Relaxed structures from a DFT study of HfCl4 adsorbed on α-cristobalite SiO2(101) with 4.9 OCH3 per nm²

They can include metastable forms and reference structures, such as a clean host or a free molecule. Learned potentials proposed many of the starting structures, and made any amorphous part.

A slab (C8Cl4H32HfO64Si32), relaxed in r2SCAN+rVV10 with the first 40 atoms held:
141
Lattice="12.8567 0 0 -2.0524 12.6918 0 0 0 31" pbc="T T F"
H 7.08 2.814 5
H 3.353 5.987 5
H -0.375 9.16 5
H 8.755 12.333 5
H 1.73 0.184 5.474
H 10.859 3.357 5.474
H 7.132 6.53 5.474
H 3.405 9.703 5.474
O 5.86 1.102 6.332
O 2.133 4.275 6.332
O 11.262 7.448 6.332
O 7.535 10.621 6.332
Si 6.589 2.542 6.355
Si 2.862 5.715 6.355
Si -0.866 8.888 6.355
Si 8.264 12.061 6.355
Si 2.254 0.294 6.843
O 9.267 0.518 6.773
Si 11.383 3.467 6.843
O 5.539 3.691 6.773
Si 7.656 6.64 6.843
O 1.812 6.864 6.773
Si 3.929 9.813 6.843
O 10.941 10.037 6.773
O 0 2.816 6.898
O 9.129 5.989 6.898
O 5.402 9.162 6.898
O 1.675 12.335 6.898
Si 5.232 0.017 7.345
O 2.383 1.84 7.29
Si 1.505 3.19 7.345
O 11.512 5.013 7.29
Si 10.634 6.363 7.345
O 7.785 8.186 7.29
Si 6.907 9.536 7.345
O 4.058 11.358 7.29
O 7.806 2.577 7.414
O 4.078 5.75 7.414
O 0.351 8.923 7.414
O 9.48 12.096 7.414
Si 5.376 4.893 7.844
Si 1.647 8.065 7.845
Si 10.774 11.235 7.839
Si 9.106 1.718 7.854
O 10.41 2.669 7.867
O 6.679 5.847 7.865
O 2.952 9.02 7.866
O -0.773 12.186 7.867
O 5.264 0.636 8.84
O 1.531 3.826 8.832
O 10.693 7.023 8.812
O 6.959 10.17 8.83
O 5.17 4.301 9.329
O 1.438 7.475 9.33
O 10.524 10.623 9.307
O 8.936 1.149 9.371
O 9.396 5.258 10.198
Si 4.7 0.359 10.325
O 0.275 2.084 10.299
Si 0.993 3.534 10.329
Si 10.109 6.706 10.282
O 5.581 8.487 10.272
Si 6.417 9.866 10.315
O 1.914 11.616 10.329
O 9.046 7.846 10.685
O 5.42 11.08 10.729
Si 9.58 1.375 10.842
O 3.691 1.53 10.755
Si 5.776 4.481 10.817
O -0.058 4.674 10.776
Si 2.034 7.613 10.824
O -0.216 10.077 10.78
Si -1.691 10.74 10.78
O 7.249 3.832 10.899
O 3.507 6.958 10.897
O 11.025 0.701 10.981
O 5.91 6.039 11.229
O -1.532 12.284 11.216
O 9.644 2.912 11.275
Si 8.754 4.269 11.308
Si 5.015 7.381 11.3
O 2.169 9.166 11.273
Si 1.254 10.503 11.292
O 5.938 0.367 11.376
Si 12.581 0.991 11.357
O 2.22 3.585 11.379
O 11.312 6.752 11.357
O 7.6 9.849 11.395
Si 3.517 2.731 11.827
O 4.792 3.728 11.845
Si -0.264 5.894 11.826
O 1.06 6.834 11.841
Si 8.907 9 11.819
O 10.228 9.941 11.815
Si 5.229 12.288 11.751
O 8.575 0.589 11.906
O 8.839 5.041 12.71
O -0.044 1.591 12.831
O 5.097 8.053 12.77
O 1.21 11.138 12.781
O 3.341 2.072 13.284
O -0.57 5.41 13.331
O 8.686 8.389 13.288
H 3.817 10.28 13.278
O 5.238 11.792 13.33
H 6.98 4.624 13.559
H 0.519 3.69 13.715
H 1.463 0.601 13.849
C 7.901 5.17 13.771
H -0.497 10.477 13.768
H 7.679 6.229 13.901
H 4.998 6.298 13.899
H 10.15 7.064 13.939
H 0.928 9.423 13.941
C 0.592 10.463 13.872
C 4.137 11.078 13.948
C 0.415 0.873 13.979
C 4.756 7.363 13.967
Cl 8.268 11.592 14.042
Cl 6.726 1.961 14.128
C 0.356 4.685 14.131
H 3.326 11.78 14.135
H 1.311 5.216 14.2
H 3.687 7.472 14.175
C 9.727 8.037 14.198
H 10.518 8.791 14.19
H 10.611 12.677 14.153
Hf 8.658 0.563 14.418
C 3.455 2.745 14.53
H 4.096 3.627 14.452
Cl 10.143 2.353 14.62
H 8.34 4.758 14.68
H 0.309 1.535 14.838
H 5.33 7.8 14.784
H 0.862 10.988 14.789
H 2.466 3.043 14.883
H 4.514 10.658 14.876
H -0.073 4.589 15.129
H 3.904 2.06 15.248
H 9.292 7.995 15.196
Cl 6.074 12.585 16.583

A slab (C8Cl4H32HfO64Si32), relaxed in r2SCAN+rVV10 with the first 40 atoms held:
141
Lattice="12.8567 0 0 -2.0524 12.6918 0 0 0 31" pbc="T T F"
H 7.08 2.814 5
H 3.353 5.987 5
H -0.375 9.16 5
H 8.755 12.333 5
H 1.73 0.184 5.474
H 10.859 3.357 5.474
H 7.132 6.53 5.474
H 3.405 9.703 5.474
O 5.86 1.102 6.332
O 2.133 4.275 6.332
O 11.262 7.448 6.332
O 7.535 10.621 6.332
Si 6.589 2.542 6.355
Si 2.862 5.715 6.355
Si -0.866 8.888 6.355
Si 8.264 12.061 6.355
Si 2.254 0.294 6.843
O 9.267 0.518 6.773
Si 11.383 3.467 6.843
O 5.539 3.691 6.773
Si 7.656 6.64 6.843
O 1.812 6.864 6.773
Si 3.929 9.813 6.843
O 10.941 10.037 6.773
O 0 2.816 6.898
O 9.129 5.989 6.898
O 5.402 9.162 6.898
O 1.675 12.335 6.898
Si 5.232 0.017 7.345
O 2.383 1.84 7.29
Si 1.505 3.19 7.345
O 11.512 5.013 7.29
Si 10.634 6.363 7.345
O 7.785 8.186 7.29
Si 6.907 9.536 7.345
O 4.058 11.358 7.29
O 7.806 2.577 7.414
O 4.078 5.75 7.414
O 0.351 8.923 7.414
O 9.48 12.096 7.414
Si 5.372 4.888 7.844
Si 1.65 8.065 7.845
Si 10.777 11.237 7.84
Si 9.105 1.722 7.851
O 10.412 2.669 7.867
O 6.677 5.844 7.865
O 2.951 9.025 7.864
O -0.773 12.189 7.867
O 5.253 0.659 8.83
O 1.532 3.83 8.825
O 10.708 7.005 8.825
O 6.93 10.161 8.84
O 5.143 4.258 9.309
O 1.474 7.47 9.333
O 10.555 10.633 9.316
O 8.926 1.166 9.368
O 9.404 5.235 10.197
Si 4.728 0.38 10.327
Si 1.026 3.551 10.33
Si 10.123 6.678 10.294
O 5.586 8.461 10.309
Si 6.415 9.842 10.335
O 1.962 11.625 10.338
O 0.332 2.093 10.356
O 9.069 7.827 10.697
Si 9.594 1.355 10.831
O 3.702 1.513 10.816
O 7.29 3.768 10.761
Si 5.814 4.413 10.773
O -0.031 4.687 10.766
Si 2.078 7.615 10.825
O -0.177 10.103 10.806
Si -1.658 10.754 10.79
O 5.41 11.033 10.805
O 11.051 0.693 10.894
O 3.541 6.949 10.934
O 5.96 5.976 11.146
O -1.508 12.297 11.238
O 5.995 0.415 11.341
O 9.675 2.883 11.325
O 2.279 3.648 11.34
Si 8.753 4.222 11.285
Si 5.072 7.307 11.321
O 2.216 9.172 11.256
Si 1.307 10.51 11.297
Si 12.576 0.989 11.366
O 11.305 6.709 11.399
O 7.627 9.832 11.385
Si 3.526 2.761 11.845
O 4.873 3.656 11.842
Si -0.226 5.894 11.831
O 1.071 6.865 11.833
Si 8.941 8.994 11.815
O 10.255 9.945 11.813
Si 5.252 12.298 11.766
O 8.63 0.537 11.884
O 8.642 4.975 12.694
O 5.226 7.855 12.833
O 1.3 11.132 12.796
O -0.201 1.546 12.874
H 3.987 10.192 12.995
O 3.134 2.281 13.33
O -0.472 5.38 13.336
O 8.756 8.381 13.292
O 5.152 11.883 13.368
H 0.761 3.732 13.65
H 6.572 6.482 13.641
H 1.246 0.287 13.682
H 4.462 0.712 13.703
H -0.322 10.248 13.762
C 4.434 10.713 13.84
H 10.052 3.968 13.852
C 9.373 4.818 13.906
C 5.71 7.083 13.935
C 0.752 10.411 13.898
C 0.38 0.874 13.994
Cl 7.229 2.295 13.966
H 10.661 7.914 13.996
H 1.246 9.442 14.019
C 0.498 4.683 14.115
H 9.955 5.718 14.085
Cl 8.169 11.513 14.066
C 3.897 1.485 14.229
H 1.402 5.286 14.238
H 4.919 6.433 14.318
C 9.742 8.413 14.318
H 5.149 10.058 14.331
H 12.495 0.23 14.466
H 3.668 11.046 14.535
Hf 8.625 0.489 14.611
H 9.967 9.443 14.604
H 0.703 1.635 14.703
H 8.665 4.655 14.719
H 6.017 7.779 14.716
H 4.587 2.111 14.794
H 0.906 11.007 14.798
H 3.199 1.004 14.917
H 0.056 4.491 15.093
H 9.336 7.887 15.181
Cl 10.241 1.856 15.62
Cl 5.51 12.353 16.499

A slab (C8Cl4H32HfO64Si32), relaxed in r2SCAN+rVV10 with the first 40 atoms held:
141
Lattice="12.8567 0 0 -2.0524 12.6918 0 0 0 31" pbc="T T F"
H 7.08 2.814 5
H 3.353 5.987 5
H -0.375 9.16 5
H 8.755 12.333 5
H 1.73 0.184 5.474
H 10.859 3.357 5.474
H 7.132 6.53 5.474
H 3.405 9.703 5.474
O 5.86 1.102 6.332
O 2.133 4.275 6.332
O 11.262 7.448 6.332
O 7.535 10.621 6.332
Si 6.589 2.542 6.355
Si 2.862 5.715 6.355
Si -0.866 8.888 6.355
Si 8.264 12.061 6.355
Si 2.254 0.294 6.843
O 9.267 0.518 6.773
Si 11.383 3.467 6.843
O 5.539 3.691 6.773
Si 7.656 6.64 6.843
O 1.812 6.864 6.773
Si 3.929 9.813 6.843
O 10.941 10.037 6.773
O 0 2.816 6.898
O 9.129 5.989 6.898
O 5.402 9.162 6.898
O 1.675 12.335 6.898
Si 5.232 0.017 7.345
O 2.383 1.84 7.29
Si 1.505 3.19 7.345
O 11.512 5.013 7.29
Si 10.634 6.363 7.345
O 7.785 8.186 7.29
Si 6.907 9.536 7.345
O 4.058 11.358 7.29
O 7.806 2.577 7.414
O 4.078 5.75 7.414
O 0.351 8.923 7.414
O 9.48 12.096 7.414
Si 5.374 4.889 7.845
Si 1.646 8.064 7.843
Si 10.778 11.236 7.84
Si 9.106 1.72 7.852
O 10.411 2.669 7.867
O 6.676 5.848 7.865
O 2.952 9.02 7.866
O -0.773 12.189 7.866
O 5.253 0.656 8.833
O 1.533 3.847 8.819
O 10.697 7.014 8.817
O 6.944 10.158 8.84
O 5.172 4.267 9.319
O 1.432 7.468 9.324
O 10.564 10.621 9.313
O 8.934 1.154 9.368
O 9.43 5.24 10.221
Si 4.742 0.358 10.333
O 0.325 2.078 10.283
Si 1.016 3.538 10.317
Si 10.14 6.689 10.297
O 5.642 8.453 10.335
Si 6.449 9.845 10.342
O 1.999 11.592 10.333
O 9.083 7.83 10.716
Si 9.61 1.367 10.826
O 3.711 1.477 10.843
Si 5.802 4.422 10.8
O -0.044 4.658 10.783
O 3.536 6.919 10.832
Si 2.065 7.582 10.804
O -0.154 10.099 10.8
Si -1.636 10.746 10.782
O 5.435 11.03 10.801
O 11.061 0.696 10.913
O 7.285 3.797 10.857
O 5.933 5.981 11.204
O -1.491 12.294 11.212
O 6.014 0.395 11.341
Si 12.603 0.992 11.333
O 9.676 2.894 11.298
O 2.266 3.609 11.332
Si 8.773 4.245 11.32
Si 5.034 7.314 11.298
O 2.221 9.131 11.26
Si 1.334 10.484 11.294
O 11.352 6.744 11.362
O 7.66 9.86 11.392
O 4.843 3.655 11.845
Si -0.23 5.878 11.836
O 1.104 6.807 11.836
Si 8.963 9.007 11.826
O 10.29 9.937 11.814
Si 5.272 12.287 11.77
O 8.644 0.553 11.897
Si 3.512 2.733 11.856
O 8.834 5 12.73
O -0.084 1.595 12.812
O 5.052 7.895 12.809
O 1.35 11.107 12.793
H 4.002 10.208 13.183
O 3.12 2.274 13.345
O -0.52 5.395 13.342
O 8.742 8.429 13.308
O 5.237 11.874 13.368
H 6.918 4.79 13.521
H 0.728 3.756 13.648
H 1.205 0.225 13.688
H 4.401 0.668 13.723
C 7.862 5.295 13.726
H 7.703 6.373 13.747
H -0.281 10.307 13.811
Cl 7.007 2.182 13.924
H 4.813 6.104 13.858
H 10.18 7.055 13.923
H 3.418 7.208 13.895
C 4.511 7.155 13.9
C 0.805 10.396 13.902
C 0.411 0.922 13.966
H 1.238 9.393 13.98
C 4.556 10.741 13.953
C 0.424 4.682 14.138
Cl 8.29 11.588 14.061
C 3.807 1.418 14.249
C 9.786 8.036 14.198
H 10.597 8.769 14.187
H 1.309 5.297 14.329
Hf 8.741 0.62 14.419
H 5.313 10.085 14.378
H 12.46 0.389 14.465
H 0.82 1.677 14.636
H 8.237 4.943 14.687
H 3.887 11.115 14.726
Cl 10.296 2.309 14.838
H 4.89 7.592 14.825
H 1.039 10.957 14.807
H 3.059 0.912 14.86
H 4.462 2.004 14.892
H -0.06 4.442 15.084
H 9.364 7.993 15.201
Cl 5.931 12.638 16.512

A slab (C8Cl4H32HfO64Si32), relaxed in r2SCAN+rVV10 with the first 40 atoms held:
141
Lattice="12.8567 0 0 -2.0524 12.6918 0 0 0 31" pbc="T T F"
H 7.08 2.814 5
H 3.353 5.987 5
H -0.375 9.16 5
H 8.755 12.333 5
H 1.73 0.184 5.474
H 10.859 3.357 5.474
H 7.132 6.53 5.474
H 3.405 9.703 5.474
O 5.86 1.102 6.332
O 2.133 4.275 6.332
O 11.262 7.448 6.332
O 7.535 10.621 6.332
Si 6.589 2.542 6.355
Si 2.862 5.715 6.355
Si -0.866 8.888 6.355
Si 8.264 12.061 6.355
Si 2.254 0.294 6.843
O 9.267 0.518 6.773
Si 11.383 3.467 6.843
O 5.539 3.691 6.773
Si 7.656 6.64 6.843
O 1.812 6.864 6.773
Si 3.929 9.813 6.843
O 10.941 10.037 6.773
O 0 2.816 6.898
O 9.129 5.989 6.898
O 5.402 9.162 6.898
O 1.675 12.335 6.898
Si 5.232 0.017 7.345
O 2.383 1.84 7.29
Si 1.505 3.19 7.345
O 11.512 5.013 7.29
Si 10.634 6.363 7.345
O 7.785 8.186 7.29
Si 6.907 9.536 7.345
O 4.058 11.358 7.29
O 7.806 2.577 7.414
O 4.078 5.75 7.414
O 0.351 8.923 7.414
O 9.48 12.096 7.414
Si 5.372 4.888 7.844
Si 1.65 8.064 7.845
Si 10.778 11.237 7.841
Si 9.105 1.722 7.851
O 10.412 2.669 7.867
O 6.676 5.844 7.865
O 2.951 9.025 7.864
O -0.773 12.19 7.867
O 5.253 0.66 8.83
O 1.532 3.83 8.825
O 10.707 7.007 8.823
O 6.928 10.158 8.841
O 5.146 4.254 9.308
O 1.471 7.469 9.332
O 10.559 10.633 9.318
O 8.926 1.167 9.367
O 9.403 5.238 10.195
Si 4.729 0.381 10.327
Si 1.027 3.551 10.33
Si 10.123 6.681 10.293
O 5.583 8.466 10.323
Si 6.415 9.845 10.338
O 1.968 11.624 10.341
O 0.334 2.092 10.356
O 9.069 7.829 10.698
Si 9.596 1.358 10.83
O 3.702 1.512 10.816
O 7.293 3.767 10.764
Si 5.817 4.412 10.771
O -0.031 4.685 10.767
Si 2.078 7.612 10.823
O -0.173 10.105 10.811
Si -1.655 10.755 10.792
O 5.413 11.039 10.807
O 11.052 0.693 10.891
O 3.541 6.943 10.927
O 5.962 5.975 11.14
O -1.507 12.299 11.24
O 5.998 0.423 11.339
O 9.681 2.886 11.322
O 2.281 3.649 11.34
Si 8.757 4.224 11.284
Si 5.069 7.302 11.322
O 2.219 9.168 11.254
Si 1.314 10.508 11.299
Si 12.576 0.989 11.366
O 11.308 6.711 11.395
O 7.63 9.837 11.386
Si 3.527 2.76 11.844
O 4.875 3.656 11.841
Si -0.226 5.894 11.83
O 1.073 6.862 11.833
Si 8.943 8.997 11.816
O 10.258 9.946 11.814
Si 5.253 12.305 11.767
O 8.63 0.544 11.885
O 8.652 4.979 12.692
O 5.215 7.832 12.841
O 1.315 11.126 12.8
O -0.206 1.548 12.874
H 3.998 10.19 12.987
O 3.137 2.28 13.33
O -0.479 5.382 13.335
O 8.755 8.384 13.293
O 5.147 11.89 13.368
H 0.778 3.747 13.631
H 1.232 0.28 13.684
H 4.47 0.712 13.693
H 6.61 6.521 13.666
H -0.298 10.242 13.782
C 4.477 10.686 13.828
H 10.05 3.962 13.856
C 9.372 4.813 13.91
C 5.681 7.028 13.93
C 0.779 10.399 13.904
C 0.375 0.88 13.995
Cl 7.225 2.298 13.967
H 10.658 7.91 13.999
H 1.27 9.427 14.01
C 0.48 4.675 14.119
H 9.955 5.711 14.098
Cl 8.161 11.517 14.071
C 3.896 1.475 14.224
H 4.925 6.29 14.211
H 1.366 5.293 14.292
C 9.741 8.415 14.319
H 5.228 10.029 14.257
H 12.486 0.249 14.478
Hf 8.618 0.492 14.618
H 9.971 9.444 14.602
H 3.739 10.978 14.571
H 0.712 1.644 14.696
H 8.658 4.648 14.717
H 4.579 2.097 14.802
H 5.867 7.693 14.773
H 0.949 10.986 14.806
H 3.196 0.982 14.899
H 0.011 4.44 15.074
H 9.332 7.893 15.184
Cl 10.232 1.857 15.632
Cl 5.498 12.355 16.502

A slab (C8Cl4H32HfO64Si32), relaxed in r2SCAN+rVV10 with the first 40 atoms held:
141
Lattice="12.8567 0 0 -2.0524 12.6918 0 0 0 31" pbc="T T F"
H 7.08 2.814 5
H 3.353 5.987 5
H -0.375 9.16 5
H 8.755 12.333 5
H 1.73 0.184 5.474
H 10.859 3.357 5.474
H 7.132 6.53 5.474
H 3.405 9.703 5.474
O 5.86 1.102 6.332
O 2.133 4.275 6.332
O 11.262 7.448 6.332
O 7.535 10.621 6.332
Si 6.589 2.542 6.355
Si 2.862 5.715 6.355
Si -0.866 8.888 6.355
Si 8.264 12.061 6.355
Si 2.254 0.294 6.843
O 9.267 0.518 6.773
Si 11.383 3.467 6.843
O 5.539 3.691 6.773
Si 7.656 6.64 6.843
O 1.812 6.864 6.773
Si 3.929 9.813 6.843
O 10.941 10.037 6.773
O 0 2.816 6.898
O 9.129 5.989 6.898
O 5.402 9.162 6.898
O 1.675 12.335 6.898
Si 5.232 0.017 7.345
O 2.383 1.84 7.29
Si 1.505 3.19 7.345
O 11.512 5.013 7.29
Si 10.634 6.363 7.345
O 7.785 8.186 7.29
Si 6.907 9.536 7.345
O 4.058 11.358 7.29
O 7.806 2.577 7.414
O 4.078 5.75 7.414
O 0.351 8.923 7.414
O 9.48 12.096 7.414
Si 9.101 1.719 7.841
Si 5.38 4.894 7.839
Si 1.648 8.062 7.84
Si 10.781 11.238 7.848
O 10.409 2.669 7.867
O 6.679 5.851 7.863
O 2.95 9.019 7.865
O -0.776 12.196 7.865
O 5.245 0.645 8.837
O 1.539 3.803 8.844
O 10.663 7.005 8.828
O 6.941 10.178 8.828
O 8.87 1.124 9.321
O 5.205 4.29 9.321
O 1.447 7.418 9.304
O 10.611 10.651 9.343
Si 4.706 0.403 10.339
Si 0.997 3.562 10.345
O 9.371 5.301 10.312
Si 10.113 6.735 10.321
O 5.59 8.515 10.307
Si 6.373 9.926 10.317
O 0.26 2.125 10.385
O 1.874 11.682 10.369
O -0.035 4.732 10.747
O 9.077 7.895 10.745
O 5.355 11.106 10.727
O 10.975 0.598 10.819
Si 9.509 1.277 10.793
O 3.683 1.58 10.762
Si 5.832 4.488 10.797
Si 2.088 7.601 10.774
Si -1.653 10.804 10.84
O 7.289 3.807 10.905
O 3.552 6.928 10.863
O -0.179 10.161 10.963
O 2.244 9.172 11.107
O 9.682 2.827 11.219
O 5.985 6.05 11.176
Si 12.456 1.004 11.328
Si 8.805 4.183 11.332
Si 5.053 7.364 11.298
Si 1.36 10.502 11.339
O -1.543 12.359 11.281
O 5.931 0.458 11.387
O 2.206 3.612 11.419
O 11.34 6.786 11.372
O 7.588 9.946 11.381
O 8.547 0.527 11.85
Si 3.536 2.789 11.822
O 4.812 3.77 11.815
Si -0.218 5.94 11.814
O 1.103 6.88 11.831
Si 8.884 9.092 11.821
O 10.205 10.034 11.847
Si 5.167 12.284 11.825
O 12.394 1.585 12.847
O 8.907 4.781 12.83
O 5.109 7.948 12.807
O 1.537 10.963 12.881
O 3.405 2.245 13.348
O -0.497 5.419 13.316
O 8.603 8.565 13.32
O 4.875 11.734 13.309
H 2.932 9.552 13.533
H 10.457 1.33 13.569
H 9.81 6.915 13.714
H -0.489 12.683 13.735
C 11.482 1.027 13.793
H 0.619 3.744 13.838
H 6.027 10.068 13.783
H 9.473 12.624 13.795
H 10.45 3.918 13.909
H 6.197 6.59 13.946
C 2.065 10.107 13.898
C 9.369 4.057 13.97
H 4.431 6.367 13.996
C 5.235 7.108 13.955
H 8.869 3.09 14.053
C 0.488 4.788 14.133
H 1.447 5.309 14.065
C 9.591 7.906 14.113
H 10.516 8.491 14.148
C 5.832 11.081 14.14
H 1.3 9.401 14.236
H 6.773 11.639 14.165
H 2.381 10.738 14.727
H 11.751 1.4 14.78
Cl 6.099 3.429 14.809
H 5.174 7.744 14.838
C -0.495 12.424 14.789
H 9.13 4.647 14.855
Hf 4.05 2.376 15.148
H 9.191 7.809 15.122
H 5.416 11.043 15.147
H -1.397 11.89 15.072
H 0.4 11.884 15.072
H 0.142 4.83 15.166
Cl 1.557 1.273 15.724
Cl 4.825 0.384 16.118
Cl 3.043 4.051 16.456

A slab (C8H32O64Si32), relaxed in r2SCAN+rVV10 with the first 40 atoms held:
136
Lattice="12.8567 0 0 -2.0524 12.6918 0 0 0 27" pbc="T T F"
H 7.08 2.814 5
H 3.353 5.987 5
H -0.375 9.16 5
H 8.755 12.333 5
H 1.73 0.184 5.474
H 10.859 3.357 5.474
H 7.132 6.53 5.474
H 3.405 9.703 5.474
O 5.86 1.102 6.332
O 2.133 4.275 6.332
O 11.262 7.448 6.332
O 7.535 10.621 6.332
Si 6.589 2.542 6.355
Si 2.862 5.715 6.355
Si -0.866 8.888 6.355
Si 8.264 12.061 6.355
Si 2.254 0.294 6.843
O 9.267 0.518 6.773
Si 11.383 3.467 6.843
O 5.539 3.691 6.773
Si 7.656 6.64 6.843
O 1.812 6.864 6.773
Si 3.929 9.813 6.843
O 10.941 10.037 6.773
O 0 2.816 6.898
O 9.129 5.989 6.898
O 5.402 9.162 6.898
O 1.675 12.335 6.898
Si 5.232 0.017 7.345
O 2.383 1.84 7.29
Si 1.505 3.19 7.345
O 11.512 5.013 7.29
Si 10.634 6.363 7.345
O 7.785 8.186 7.29
Si 6.907 9.536 7.345
O 4.058 11.358 7.29
O 7.806 2.577 7.414
O 4.078 5.75 7.414
O 0.351 8.923 7.414
O 9.48 12.096 7.414
Si 9.104 1.719 7.838
Si 5.377 4.891 7.843
Si 1.65 8.064 7.847
Si 10.775 11.237 7.841
O 10.408 2.674 7.866
O 6.679 5.847 7.865
O 2.952 9.021 7.865
O -0.775 12.189 7.867
O 5.279 0.628 8.843
O 1.543 3.823 8.833
O 10.673 7.004 8.827
O 6.931 10.174 8.832
O 8.901 1.109 9.314
O 5.184 4.284 9.326
O 1.465 7.469 9.337
O 10.539 10.637 9.319
Si 4.743 0.361 10.344
O 0.294 2.099 10.334
Si 1.02 3.541 10.332
O 9.356 5.301 10.291
Si 10.116 6.725 10.314
O 5.625 8.479 10.309
Si 6.388 9.903 10.329
O 1.935 11.625 10.347
O 3.702 1.531 10.737
O 9.083 7.881 10.743
O 11.015 0.603 10.832
Si 9.55 1.278 10.781
Si 5.82 4.448 10.803
O -0.032 4.683 10.766
Si 2.076 7.617 10.827
O -0.203 10.097 10.793
Si -1.67 10.771 10.79
O 5.361 11.066 10.772
O 7.287 3.778 10.875
O 3.552 6.974 10.915
O 9.708 2.836 11.178
O 5.963 6.006 11.203
O -1.516 12.317 11.233
Si 12.517 0.982 11.303
Si 8.802 4.168 11.293
Si 5.074 7.35 11.322
O 2.182 9.169 11.272
Si 1.278 10.51 11.301
O 5.95 0.399 11.418
O 2.25 3.593 11.379
O 11.338 6.75 11.372
O 7.616 9.936 11.377
O 8.576 0.545 11.83
Si 3.546 2.724 11.813
O 4.843 3.695 11.846
Si -0.227 5.898 11.819
O 1.097 6.83 11.844
Si 8.901 9.077 11.823
O 10.235 10.001 11.842
Si 5.229 12.272 11.85
O 12.537 1.588 12.807
O 8.892 4.752 12.802
O 5.184 7.939 12.823
O 1.216 11.128 12.797
O 3.354 2.084 13.283
O -0.522 5.378 13.323
O 8.624 8.535 13.318
H 3.906 10.112 13.343
O 5.171 11.772 13.379
H 0.6 3.674 13.725
H 9.783 6.849 13.701
H -0.359 10.111 13.703
H 11.107 0.478 13.843
H 10.133 3.456 13.847
H 6.431 6.555 13.751
C 12.149 0.803 13.93
C 9.159 3.941 13.942
C 0.681 10.398 13.891
C 5.596 7.221 13.979
C 4.166 10.964 13.976
H 10.739 12.615 14.029
H 8.386 3.177 14.072
C 0.451 4.689 14.101
H 1.406 5.223 14.093
C 9.6 7.849 14.097
H 10.544 8.402 14.119
H 1.266 9.493 14.086
H 3.271 11.557 14.169
H 4.699 3.187 14.423
H 4.763 6.638 14.382
C 3.733 2.684 14.508
H 5.921 7.949 14.722
H 12.254 1.422 14.822
H 2.982 3.41 14.835
H 9.168 4.592 14.816
H 0.714 11.041 14.771
H 4.566 10.586 14.918
H 0.082 4.643 15.127
H 9.213 7.771 15.114
H 3.808 1.897 15.259
